Relaxed structures from a DFT study of interstitial H in a stack of monoclinic HfO2(010) between Pt(111) electrodes

They can include metastable forms and reference structures, such as a clean host or a free molecule. Learned potentials proposed many of the starting structures, and made any amorphous part.

A periodic cell (HHf56O112Pt80), relaxed in r2SCAN:
249
Lattice="10.9768 0 0 3.1423 9.7328 0 -0.1696 0.1661 30.4492" pbc="T T T"
Pt 11.868 4.739 0.011
Pt 6.667 9.633 0.012
Pt 9.351 9.596 0.035
Pt 7.57 2.167 0.072
Pt 10.308 2.293 0.065
Pt 9.072 4.777 0.068
Pt 5.167 7.125 0.108
Pt 10.583 7.221 0.057
Pt 12.012 9.549 0.058
Pt 3.814 9.647 0.124
Pt 2.367 7.162 0.198
Pt 2.19 3.901 2.241
Pt 4.937 3.857 2.238
Pt 0.738 1.503 2.328
Pt 3.479 1.457 2.252
Pt 7.698 3.857 2.331
Pt 3.711 6.289 2.319
Pt 6.458 6.292 2.279
Pt 5.163 8.791 2.319
Pt 6.18 1.433 2.375
Pt 8.958 1.444 2.444
Pt 10.436 3.902 2.354
Pt 9.182 6.316 2.371
Pt 11.92 6.342 2.415
Pt 7.913 8.739 2.367
Pt 13.39 8.766 2.447
Pt 10.641 8.773 2.463
Pt 3.565 3.02 4.504
Pt 5.058 5.45 4.54
Pt 2.099 0.597 4.613
Pt 4.835 0.582 4.642
Pt 6.321 3.005 4.583
Pt 11.807 3.034 4.622
Pt 2.328 5.461 4.604
Pt 7.806 5.473 4.59
Pt 6.515 7.893 4.577
Pt 10.342 0.603 4.715
Pt 9.072 3.045 4.684
Pt 10.551 5.472 4.692
Pt 3.786 7.895 4.661
Pt 9.288 7.908 4.67
Pt 12.044 7.906 4.734
Pt 7.605 0.608 4.76
Pt 4.928 2.155 6.834
Pt 3.681 4.623 6.788
Pt 6.476 4.628 6.778
Pt 5.174 7.059 6.846
Pt 2.2 2.154 6.878
Pt 11.908 4.625 6.914
Pt 7.959 7.033 6.879
Pt 6.605 9.417 6.91
Pt 7.744 2.221 6.987
Pt 10.44 2.178 6.997
Pt 9.188 4.617 6.978
Pt 2.449 7.053 7.025
Pt 10.66 7.07 6.99
Pt 3.863 9.463 6.963
Pt 9.353 9.483 7.001
Pt 12.114 9.482 7.078
Pt 5.113 3.837 8.965
Pt 3.537 1.24 9.128
Pt 6.351 1.429 9.141
Pt 2.371 3.823 9.066
Pt 6.531 6.215 9.09
Pt 0.721 1.231 9.198
Pt 3.806 6.278 9.247
Pt 7.894 3.929 9.346
Pt 12.048 6.238 9.306
Pt 7.917 8.495 9.269
Pt 10.708 8.668 9.316
Pt 10.584 3.82 9.402
Pt 5.18 8.597 9.415
Pt 9.371 6.221 9.519
Pt 13.445 8.624 9.525
Pt 9.036 1.372 9.57
O 6.341 1.827 11.11
O 2.437 3.701 11.094
O 3.583 0.971 11.153
O 0.873 1.274 11.237
O 4.382 5.973 11.216
O 7.527 4.393 11.421
O 7.761 8.012 11.44
O 10.293 8.873 11.395
Hf 11.535 3.146 11.718
Hf 6.354 6.167 11.8
Hf 12.344 8.848 11.92
Hf 5.337 0.304 11.964
Hf 7.934 2.554 12.194
Hf 9.575 7.003 12.184
Hf 5.25 9.697 12.198
Hf 3.507 4.651 12.483
O 11.664 7.172 12.732
O 9.969 2.506 12.86
O 5.492 4.827 13.112
O 3.038 9.024 13.197
O 8.538 0.491 13.327
O 5.451 7.782 13.26
O 3.787 0.16 13.378
O 1.469 4.109 13.381
O 10.073 5.424 13.441
O 7.782 6.463 13.399
O 6.204 1.625 13.471
O 9.258 8.602 13.627
O 1.432 1.312 13.666
O 3.854 3.014 13.65
O 2.993 6.109 13.736
O 7.765 3.531 13.946
Hf 10.399 1.08 14.325
Hf 11.941 5.876 14.366
Hf 5.722 3.402 14.546
Hf 7.302 8.271 14.451
Hf 3.85 7.609 14.774
Hf 7.017 0.296 14.918
Hf 2.297 2.686 14.919
Hf 8.595 5.113 14.895
O 12.783 7.472 15.432
O 11.204 2.559 15.528
O 6.548 4.951 15.681
O 8.189 9.755 15.684
O 8.904 0.832 15.878
O 10.483 5.681 15.94
O 5.761 8.139 15.879
O 3.425 9.362 15.935
O 1.843 4.497 15.986
O 8.137 6.927 16.005
O 6.553 2.018 16.088
O 4.244 3.272 16.108
O 4.179 6.223 16.338
O 10.491 8.588 16.348
O 2.627 1.31 16.382
O 8.898 3.775 16.44
Hf 10.91 3.887 17.034
Hf 6.248 6.419 16.965
Hf 12.499 8.755 16.979
Hf 4.646 1.414 17.082
Hf 3.325 4.678 17.444
Hf 8.107 2.228 17.503
Hf 9.682 7.084 17.479
Hf 4.926 9.52 17.47
O 11.718 7.199 18.103
O 10.123 2.348 18.153
O 6.944 9.631 18.178
O 5.401 4.935 18.308
O 1.484 4.076 18.503
O 7.735 6.516 18.51
O 3.046 8.952 18.488
O 8.528 0.413 18.576
O 6.167 1.598 18.582
O 10.1 5.296 18.609
O 5.372 7.7 18.593
O 3.869 2.91 18.65
O 1.49 1.132 18.964
O 7.72 3.555 18.986
H 5.327 5.577 19.032
O 3.065 6.011 18.98
O 9.351 8.405 18.999
Hf 10.426 0.995 19.634
Hf 11.999 5.872 19.634
Hf 5.738 3.307 19.75
Hf 7.301 8.296 19.66
Hf 7 0.212 20.078
Hf 2.295 2.655 20.082
Hf 8.552 5.106 20.079
Hf 3.822 7.578 20.083
O 11.248 2.522 20.732
O 6.496 4.968 20.726
O 12.774 7.436 20.723
O 8.108 9.835 20.753
O 8.88 0.805 21.093
O 10.459 5.703 21.111
O 5.754 8.116 21.102
O 4.192 3.226 21.154
O 1.832 4.462 21.165
O 8.097 6.878 21.212
O 3.404 9.352 21.191
O 6.525 2.015 21.253
O 8.886 3.719 21.516
O 4.166 6.188 21.533
O 2.631 1.295 21.57
O 10.42 8.643 21.617
Hf 10.887 3.884 22.21
Hf 6.179 6.334 22.244
Hf 4.633 1.429 22.3
Hf 12.463 8.775 22.251
Hf 8.078 2.203 22.715
Hf 3.344 4.645 22.651
Hf 9.646 7.111 22.698
Hf 4.94 9.509 22.683
O 10.093 2.354 23.333
O 5.342 4.814 23.344
O 11.672 7.229 23.351
O 7.002 9.62 23.377
O 3.795 2.858 23.737
O 1.436 4.063 23.698
O 10.065 5.285 23.709
O 7.738 6.585 23.733
O 5.367 7.701 23.728
O 3.029 8.91 23.684
O 8.499 0.415 23.776
O 6.168 1.609 23.845
O 7.676 3.654 24.014
O 2.987 6 24.112
O 1.507 1.115 24.156
O 9.416 8.375 24.34
Hf 10.431 0.978 24.814
Hf 5.678 3.445 24.813
Hf 11.958 5.838 24.8
Hf 7.353 8.34 24.901
Hf 8.509 5.151 25.181
Hf 3.873 7.472 25.214
Hf 2.304 2.681 25.297
Hf 7.043 0.211 25.471
O 6.543 4.971 25.857
O 11.277 2.427 25.966
O 12.85 7.191 26.131
O 8.172 9.817 26.057
O 8.924 0.707 26.22
O 4.201 3.126 26.219
O 10.346 5.679 26.18
O 5.744 8.115 26.192
O 8.907 3.539 26.326
O 3.412 9.217 26.255
O 1.743 4.42 26.369
O 8.071 6.888 26.587
O 6.552 2.016 26.712
O 4.237 6.028 26.656
O 2.603 1.334 26.779
O 10.581 8.523 27.082
Hf 10.69 3.797 27.34
Hf 6.191 6.296 27.439
Hf 4.561 1.522 27.476
Hf 12.655 8.965 27.516
Hf 2.611 5.623 27.83
Hf 4.989 9.43 27.757
Hf 9.779 6.822 27.944
Hf 7.766 3.153 28.006
O 6.317 4.55 28.392
O 8.94 4.947 28.373
O 11.486 5.448 28.377
O 6.901 9.614 28.445
O 9.704 2.476 28.496
O 2.225 7.384 28.62
O 5.036 7.535 28.555
O 3.224 9.875 28.58
Pt 4.706 2.382 30.11
Pt 3.401 4.777 30.201
Pt 1.968 2.463 30.3
Pt 6.08 4.746 30.445
Pt 7.74 7.339 30.361

A periodic cell (Hf56O112Pt80), relaxed in HSE06:
248
Lattice="10.9768 0 0 3.1423 9.7328 0 -0.1696 0.1661 30.4492" pbc="T T T"
Pt 6.672 9.655 0
Pt 7.566 2.201 0.144
Pt 10.319 2.309 0.069
Pt 9.079 4.802 0.077
Pt 5.154 7.149 0.072
Pt 10.559 7.229 0.109
Pt 9.345 9.624 0.07
Pt 3.816 9.655 0.1
Pt 2.345 7.174 0.219
Pt 11.996 9.574 0.216
Pt 3.447 1.456 2.247
Pt 2.157 3.92 2.221
Pt 4.917 3.859 2.23
Pt 6.428 6.287 2.248
Pt 0.728 1.534 2.316
Pt 3.696 6.289 2.311
Pt 5.135 8.807 2.295
Pt 6.144 1.433 2.394
Pt 7.687 3.872 2.352
Pt 10.418 3.93 2.372
Pt 9.143 6.324 2.392
Pt 7.879 8.735 2.378
Pt 8.95 1.466 2.497
Pt 11.908 6.353 2.465
Pt 10.614 8.769 2.513
Pt 13.391 8.77 2.494
Pt 3.565 2.998 4.491
Pt 5.067 5.409 4.516
Pt 6.502 7.854 4.548
Pt 2.098 0.57 4.603
Pt 6.313 2.968 4.588
Pt 11.813 3.059 4.625
Pt 2.342 5.456 4.633
Pt 7.799 5.458 4.595
Pt 4.823 0.548 4.65
Pt 10.361 0.624 4.731
Pt 9.069 3.057 4.703
Pt 10.547 5.497 4.717
Pt 3.775 7.865 4.657
Pt 9.296 7.905 4.689
Pt 7.606 0.61 4.788
Pt 12.05 7.925 4.79
Pt 4.932 2.097 6.828
Pt 3.685 4.593 6.779
Pt 6.498 4.592 6.758
Pt 5.185 7.022 6.802
Pt 2.216 2.122 6.861
Pt 11.919 4.606 6.949
Pt 7.992 7.006 6.864
Pt 6.624 9.37 6.903
Pt 7.762 2.201 7.002
Pt 10.463 2.163 6.999
Pt 9.212 4.594 6.981
Pt 10.691 7.064 7.032
Pt 3.868 9.431 6.952
Pt 9.383 9.456 7.03
Pt 2.464 7.015 7.065
Pt 12.141 9.461 7.104
Pt 5.112 3.792 8.919
Pt 6.535 6.174 9.042
Pt 3.558 1.193 9.132
Pt 2.367 3.78 9.089
Pt 0.734 1.209 9.193
Pt 6.372 1.376 9.155
Pt 3.808 6.248 9.248
Pt 7.905 3.902 9.348
Pt 7.933 8.442 9.283
Pt 5.201 8.561 9.33
Pt 10.6 3.768 9.414
Pt 12.063 6.184 9.372
Pt 10.704 8.601 9.355
Pt 9.055 1.328 9.517
Pt 9.392 6.165 9.477
Pt 13.456 8.588 9.509
O 3.576 0.914 11.128
O 6.364 1.791 11.091
O 2.469 3.644 11.08
O 0.869 1.209 11.186
O 4.407 5.962 11.171
O 7.532 4.363 11.361
O 7.801 7.996 11.355
O 10.325 8.861 11.373
Hf 11.58 3.073 11.746
Hf 6.372 6.139 11.777
Hf 12.371 8.839 11.928
Hf 5.335 0.29 11.958
Hf 7.934 2.537 12.207
Hf 9.6 7.012 12.203
Hf 5.24 9.681 12.225
Hf 3.507 4.662 12.458
O 9.963 2.492 12.835
O 11.673 7.188 12.753
O 5.496 4.814 13.058
O 5.456 7.773 13.25
O 3.071 9.046 13.182
O 8.551 0.485 13.314
O 3.786 0.129 13.367
O 1.479 4.126 13.356
O 7.792 6.483 13.363
O 6.216 1.626 13.451
O 10.08 5.455 13.465
O 1.424 1.386 13.587
O 3.858 3.038 13.623
O 9.246 8.61 13.595
O 3.004 6.113 13.723
O 7.762 3.544 13.918
Hf 10.407 1.08 14.338
Hf 11.956 5.872 14.389
Hf 5.721 3.412 14.537
Hf 7.291 8.251 14.495
Hf 3.86 7.594 14.793
Hf 7.007 0.298 14.916
Hf 2.314 2.713 14.922
Hf 8.584 5.124 14.905
O 12.797 7.474 15.434
O 11.215 2.56 15.52
O 6.54 4.985 15.609
O 8.197 9.747 15.68
O 8.896 0.835 15.866
O 5.745 8.105 15.89
O 3.423 9.373 15.907
O 1.849 4.492 15.982
O 10.488 5.681 15.95
O 8.133 6.907 16.017
O 6.547 2.022 16.07
O 4.217 3.244 16.062
O 2.631 1.289 16.337
O 4.156 6.226 16.34
O 10.496 8.581 16.322
O 8.898 3.781 16.426
Hf 10.914 3.896 17.037
Hf 12.488 8.764 16.977
Hf 4.64 1.429 17.082
Hf 6.184 6.328 17.057
Hf 8.095 2.251 17.509
Hf 3.377 4.679 17.478
Hf 9.671 7.099 17.483
Hf 4.932 9.524 17.457
O 10.108 2.364 18.15
O 11.698 7.231 18.113
O 5.375 4.831 18.186
O 6.935 9.661 18.178
O 1.475 4.093 18.508
O 7.739 6.532 18.535
O 3.041 8.962 18.469
O 8.519 0.438 18.568
O 6.165 1.66 18.576
O 3.818 2.875 18.629
O 10.101 5.319 18.61
O 5.375 7.746 18.586
O 1.47 1.148 18.945
O 7.733 3.59 18.987
O 3.035 6.025 18.977
O 9.332 8.452 18.975
Hf 10.427 1 19.622
Hf 11.996 5.891 19.628
Hf 7.299 8.314 19.648
Hf 5.712 3.46 19.657
Hf 6.978 0.261 20.076
Hf 2.28 2.668 20.065
Hf 8.551 5.129 20.088
Hf 3.842 7.555 20.06
O 11.244 2.522 20.738
O 12.788 7.435 20.732
O 6.535 4.979 20.769
O 8.109 9.842 20.759
O 8.879 0.817 21.09
O 4.184 3.262 21.126
O 10.455 5.716 21.122
O 5.759 8.122 21.105
O 1.816 4.468 21.171
O 8.104 6.907 21.227
O 3.409 9.347 21.173
O 6.517 2.033 21.261
O 8.898 3.735 21.527
O 4.179 6.201 21.542
O 2.643 1.31 21.553
O 10.431 8.654 21.601
Hf 10.883 3.894 22.202
Hf 6.188 6.352 22.238
Hf 12.463 8.785 22.231
Hf 4.639 1.47 22.263
Hf 3.344 4.663 22.633
Hf 8.067 2.225 22.698
Hf 9.654 7.136 22.696
Hf 4.946 9.532 22.658
O 10.085 2.38 23.34
O 5.332 4.849 23.36
O 11.666 7.259 23.373
O 7.001 9.661 23.378
O 3.793 2.89 23.726
O 1.432 4.085 23.709
O 10.07 5.313 23.729
O 5.379 7.739 23.731
O 3.032 8.932 23.676
O 8.498 0.444 23.767
O 7.743 6.609 23.753
O 6.166 1.638 23.868
O 7.673 3.671 24.032
O 1.494 1.144 24.14
O 2.972 6.02 24.111
O 9.406 8.409 24.343
Hf 10.43 0.999 24.79
Hf 5.671 3.477 24.801
Hf 11.951 5.842 24.795
Hf 7.349 8.377 24.881
Hf 8.503 5.16 25.19
Hf 3.887 7.481 25.188
Hf 2.298 2.694 25.288
Hf 7.035 0.246 25.458
O 6.539 4.984 25.874
O 11.271 2.438 25.978
O 8.177 9.828 26.075
O 8.926 0.699 26.204
O 4.203 3.114 26.21
O 10.348 5.673 26.212
O 12.863 7.184 26.162
O 5.752 8.119 26.2
O 3.418 9.215 26.239
O 8.888 3.57 26.384
O 1.741 4.432 26.387
O 8.078 6.881 26.628
O 4.227 6.045 26.655
O 2.604 1.329 26.759
O 6.556 2.008 26.777
O 10.596 8.523 27.099
Hf 10.685 3.789 27.366
Hf 6.174 6.313 27.433
Hf 4.553 1.527 27.475
Hf 12.669 8.933 27.452
Hf 2.591 5.666 27.826
Hf 4.969 9.452 27.757
Hf 9.779 6.828 27.948
Hf 7.755 3.171 28.053
O 6.316 4.582 28.426
O 8.944 4.96 28.442
O 11.479 5.434 28.414
O 9.68 2.484 28.542
O 5.009 7.553 28.549
O 6.874 9.643 28.468
O 3.187 9.85 28.586
O 13.116 7.401 28.667
Pt 4.706 2.409 30.165
Pt 1.972 2.48 30.241
Pt 3.397 4.806 30.216
Pt 6.076 4.786 30.44
Pt 11.715 4.912 30.44
Pt 7.726 7.361 30.39

A periodic cell (HHf56O112Pt80), relaxed in HSE06:
249
Lattice="10.9768 0 0 3.1423 9.7328 0 -0.1696 0.1661 30.4492" pbc="T T T"
Pt 9.37 9.625 0.046
Pt 7.586 2.199 0.14
Pt 10.336 2.313 0.067
Pt 9.1 4.805 0.074
Pt 5.194 7.161 0.071
Pt 10.591 7.237 0.103
Pt 3.838 9.665 0.11
Pt 2.379 7.183 0.216
Pt 12.019 9.573 0.165
Pt 3.458 1.462 2.236
Pt 2.167 3.926 2.213
Pt 4.934 3.863 2.222
Pt 6.446 6.293 2.241
Pt 0.742 1.543 2.318
Pt 7.699 3.868 2.348
Pt 3.709 6.292 2.311
Pt 5.146 8.811 2.301
Pt 6.152 1.432 2.382
Pt 10.427 3.933 2.374
Pt 9.159 6.327 2.381
Pt 7.89 8.737 2.364
Pt 8.962 1.463 2.488
Pt 11.92 6.357 2.46
Pt 10.627 8.776 2.5
Pt 13.4 8.775 2.486
Pt 3.571 3.002 4.478
Pt 5.074 5.411 4.512
Pt 6.512 7.855 4.546
Pt 2.107 0.574 4.603
Pt 4.831 0.55 4.641
Pt 6.322 2.968 4.582
Pt 11.82 3.063 4.621
Pt 2.351 5.462 4.631
Pt 7.808 5.458 4.586
Pt 10.368 0.625 4.73
Pt 9.079 3.058 4.704
Pt 10.558 5.503 4.717
Pt 3.786 7.87 4.659
Pt 9.301 7.908 4.679
Pt 7.615 0.612 4.782
Pt 12.058 7.929 4.783
Pt 4.937 2.098 6.819
Pt 3.691 4.595 6.773
Pt 6.504 4.595 6.753
Pt 5.19 7.027 6.804
Pt 2.221 2.125 6.856
Pt 11.927 4.61 6.944
Pt 7.999 7.01 6.86
Pt 6.629 9.37 6.903
Pt 7.767 2.203 7.002
Pt 10.467 2.161 7.001
Pt 9.219 4.601 6.975
Pt 10.699 7.069 7.028
Pt 3.877 9.434 6.959
Pt 9.389 9.459 7.022
Pt 2.471 7.018 7.064
Pt 12.149 9.463 7.104
Pt 5.112 3.787 8.911
Pt 6.535 6.173 9.035
Pt 3.555 1.192 9.127
Pt 2.367 3.782 9.082
Pt 0.732 1.202 9.199
Pt 6.369 1.366 9.154
Pt 3.807 6.247 9.246
Pt 7.9 3.894 9.338
Pt 7.931 8.442 9.281
Pt 10.594 3.773 9.397
Pt 12.063 6.184 9.384
Pt 5.201 8.559 9.36
Pt 10.706 8.592 9.351
Pt 9.049 1.323 9.537
Pt 9.387 6.166 9.48
Pt 13.458 8.583 9.517
O 3.581 0.922 11.128
O 6.361 1.788 11.093
O 2.467 3.639 11.08
O 0.868 1.221 11.2
O 4.406 5.949 11.172
O 7.528 4.362 11.362
O 7.793 7.985 11.366
O 10.317 8.851 11.377
Hf 11.565 3.092 11.709
Hf 6.371 6.132 11.758
Hf 5.335 0.28 11.947
Hf 12.36 8.831 11.911
Hf 7.94 2.536 12.178
Hf 9.596 6.998 12.186
Hf 5.246 9.673 12.195
Hf 3.506 4.654 12.451
O 9.972 2.49 12.836
O 11.666 7.178 12.751
O 5.494 4.81 13.062
O 3.051 9.024 13.193
O 8.546 0.481 13.314
O 5.448 7.768 13.255
O 3.787 0.114 13.358
O 1.472 4.112 13.356
O 7.783 6.467 13.369
O 6.206 1.613 13.454
O 10.073 5.442 13.462
O 1.426 1.339 13.615
O 3.853 3.026 13.619
O 9.245 8.592 13.6
O 2.998 6.1 13.726
O 7.761 3.532 13.914
Hf 10.405 1.074 14.315
Hf 11.95 5.866 14.373
Hf 5.719 3.401 14.521
Hf 7.281 8.236 14.473
Hf 3.855 7.594 14.774
Hf 7.011 0.291 14.895
Hf 2.304 2.697 14.901
Hf 8.576 5.112 14.893
O 12.79 7.46 15.439
O 11.211 2.545 15.524
O 6.537 4.957 15.631
O 8.193 9.724 15.667
O 8.895 0.826 15.87
O 5.742 8.09 15.894
O 3.417 9.355 15.918
O 1.843 4.479 15.981
O 10.483 5.675 15.951
O 8.119 6.892 16.033
O 6.543 2.005 16.069
O 4.216 3.235 16.061
O 2.625 1.272 16.33
O 4.158 6.209 16.34
O 10.49 8.579 16.327
O 8.901 3.769 16.423
Hf 4.624 1.395 17.036
Hf 10.917 3.882 17.02
Hf 12.488 8.756 16.966
Hf 6.177 6.318 17.05
Hf 8.096 2.245 17.497
Hf 3.364 4.675 17.461
Hf 9.672 7.098 17.465
Hf 4.921 9.512 17.45
O 11.69 7.228 18.115
O 10.098 2.369 18.163
O 5.359 4.84 18.239
O 6.931 9.645 18.172
O 1.472 4.089 18.508
O 3.028 8.959 18.476
O 8.509 0.44 18.581
O 6.141 1.621 18.562
O 3.799 2.846 18.606
O 10.102 5.309 18.604
O 7.716 6.499 18.569
O 5.369 7.741 18.594
O 1.458 1.14 18.947
O 7.691 3.594 18.979
O 3.024 6.029 18.967
O 9.323 8.428 18.988
Hf 10.415 0.996 19.626
Hf 5.643 3.359 19.571
Hf 12.002 5.889 19.623
Hf 7.291 8.314 19.644
Hf 6.977 0.242 20.083
Hf 2.26 2.664 20.066
Hf 8.608 5.121 20.053
Hf 3.83 7.561 20.054
O 11.233 2.52 20.746
O 12.785 7.425 20.742
O 8.105 9.84 20.763
O 6.528 4.824 20.927
O 8.869 0.802 21.107
O 4.179 3.25 21.099
O 10.443 5.707 21.108
O 5.753 8.15 21.11
O 1.811 4.467 21.172
O 8.049 6.845 21.227
O 3.397 9.346 21.179
O 6.514 2.049 21.26
O 8.875 3.724 21.514
O 4.2 6.198 21.52
O 2.632 1.32 21.564
H 6.697 4.175 21.623
O 10.417 8.643 21.604
Hf 10.871 3.894 22.217
Hf 12.461 8.772 22.248
Hf 4.629 1.464 22.278
Hf 6.15 6.473 22.328
Hf 3.339 4.673 22.631
Hf 8.078 2.179 22.726
Hf 9.635 7.138 22.714
Hf 4.921 9.564 22.675
O 10.077 2.374 23.349
O 5.343 4.857 23.337
O 11.647 7.247 23.365
O 6.987 9.656 23.387
O 3.795 2.904 23.716
O 1.423 4.095 23.705
O 10.046 5.314 23.718
O 5.343 7.753 23.736
O 3.022 8.947 23.686
O 8.497 0.425 23.795
O 7.728 6.64 23.768
O 6.165 1.637 23.857
O 7.662 3.682 23.994
O 1.486 1.161 24.148
O 2.975 6.03 24.101
O 9.407 8.412 24.351
Hf 10.426 1 24.828
Hf 5.672 3.479 24.807
Hf 11.945 5.851 24.814
Hf 7.358 8.399 24.933
Hf 8.494 5.162 25.202
Hf 3.85 7.486 25.237
Hf 2.294 2.711 25.299
Hf 7.041 0.234 25.501
O 6.525 5.003 25.852
O 11.269 2.454 25.982
O 12.848 7.212 26.14
O 8.182 9.843 26.09
O 8.921 0.717 26.234
O 4.198 3.135 26.204
O 10.335 5.687 26.201
O 5.732 8.131 26.195
O 3.402 9.237 26.263
O 8.879 3.569 26.369
O 1.737 4.446 26.381
O 8.063 6.896 26.618
O 4.214 6.05 26.675
O 2.609 1.34 26.751
O 6.548 2.028 26.76
O 10.584 8.534 27.106
Hf 10.678 3.81 27.376
Hf 4.549 1.559 27.499
Hf 6.17 6.322 27.45
Hf 12.655 8.966 27.519
Hf 4.973 9.474 27.775
Hf 2.589 5.645 27.863
Hf 9.763 6.837 27.981
Hf 7.761 3.163 28.064
O 6.328 4.581 28.407
O 8.954 4.954 28.424
O 11.475 5.464 28.401
O 9.692 2.488 28.534
O 5.02 7.576 28.547
O 6.884 9.657 28.455
O 3.197 9.876 28.6
O 2.187 7.402 28.653
Pt 4.729 2.409 30.148
Pt 1.989 2.477 30.213
Pt 3.421 4.802 30.216
Pt 7.76 7.361 30.349
Pt 6.095 4.792 30.431
Pt 11.74 4.913 30.437
Pt 6.528 9.82 30.444
